Relaxed crystal structures

Hg2OI (C2/c), relaxed in PBE:
{"group": "C2/c", "cell": {"a": 17.716, "b": 7.088, "c": 7.261, "beta": 99.14}, "sites": [["Hg", "8f", 0.0743, 0.1593, 0.2731], ["Hg", "8f", 0.2477, 0.1056, 0.7336], ["O", "8f", 0.1979, 0.1406, 0.3379], ["I", "8f", 0.1151, 0.3406, 0.8567]]}

AgBa2IO6 (Fm-3m), relaxed in PBE:
{"group": "Fm-3m", "cell": {"a": 8.549}, "sites": [["Ba", "8c", 0.25, 0.25, 0.25], ["Ag", "4b", 0.5, 0.5, 0.5], ["I", "4a", 0, 0, 0], ["O", "24e", 0.2253, 0, 0]]}

NbOI2 (C2), relaxed in PBE:
{"group": "C2", "cell": {"a": 17.655, "b": 3.951, "c": 7.589, "beta": 106.82}, "sites": [["Nb", "4c", 0, 0.04, 0.2083], ["O", "4c", 0, 0.5011, 0.2127], ["I", "4c", 0.1359, -0.0009, 0.0914], ["I", "4c", 0.1113, -0.0073, 0.5749]]}

KNiIO6 (P312), relaxed in PBE:
{"group": "P312", "cell": {"a": 5.036, "c": 6.164}, "sites": [["K", "1a", 0, 0, 0], ["Ni", "1d", "1/3", "2/3", 0.5], ["I", "1f", "2/3", "1/3", 0.5], ["O", "6l", 0.3757, -0.0032, 0.3263]]}

TaOI2 (C2/m), relaxed in PBE:
{"group": "C2/m", "cell": {"a": 18.022, "b": 3.897, "c": 7.531, "beta": 108}, "sites": [["Ta", "4i", 0, 0, 0.2062], ["O", "4i", 0.4999, 0, 0.787], ["I", "4i", 0.1099, 0, 0.5814], ["I", "4i", 0.1353, 0, 0.1]]}

WO2I2 (C2/c), relaxed in PBE:
{"group": "C2/c", "cell": {"a": 18.752, "b": 3.869, "c": 7.605, "beta": 101.68}, "sites": [["W", "4e", 0, 0.042, 0.25], ["O", "4a", 0, 0, 0], ["O", "4e", 0, 0.5111, 0.25], ["I", "8f", 0.1478, 0.0048, 0.3238]]}

Cs3OI (P63/mmc), relaxed in PBE:
{"group": "P6_3/mmc", "cell": {"a": 8.325, "c": 7.313}, "sites": [["Cs", "6h", 0.1516, 0.3032, 0.25], ["O", "2a", 0, 0, 0], ["I", "2d", "1/3", "2/3", 0.75]]}

K3OI (P63/mmc), relaxed in PBE:
{"group": "P6_3/mmc", "cell": {"a": 7.691, "c": 6.857}, "sites": [["K", "6h", 0.1436, 0.2872, 0.25], ["O", "2a", 0, 0, 0], ["I", "2d", "1/3", "2/3", 0.75]]}

Rb3OI (P63/mmc), relaxed in PBE:
{"group": "P6_3/mmc", "cell": {"a": 7.982, "c": 7.101}, "sites": [["Rb", "6h", 0.1479, 0.2958, 0.25], ["O", "2a", 0, 0, 0], ["I", "2d", "1/3", "2/3", 0.75]]}
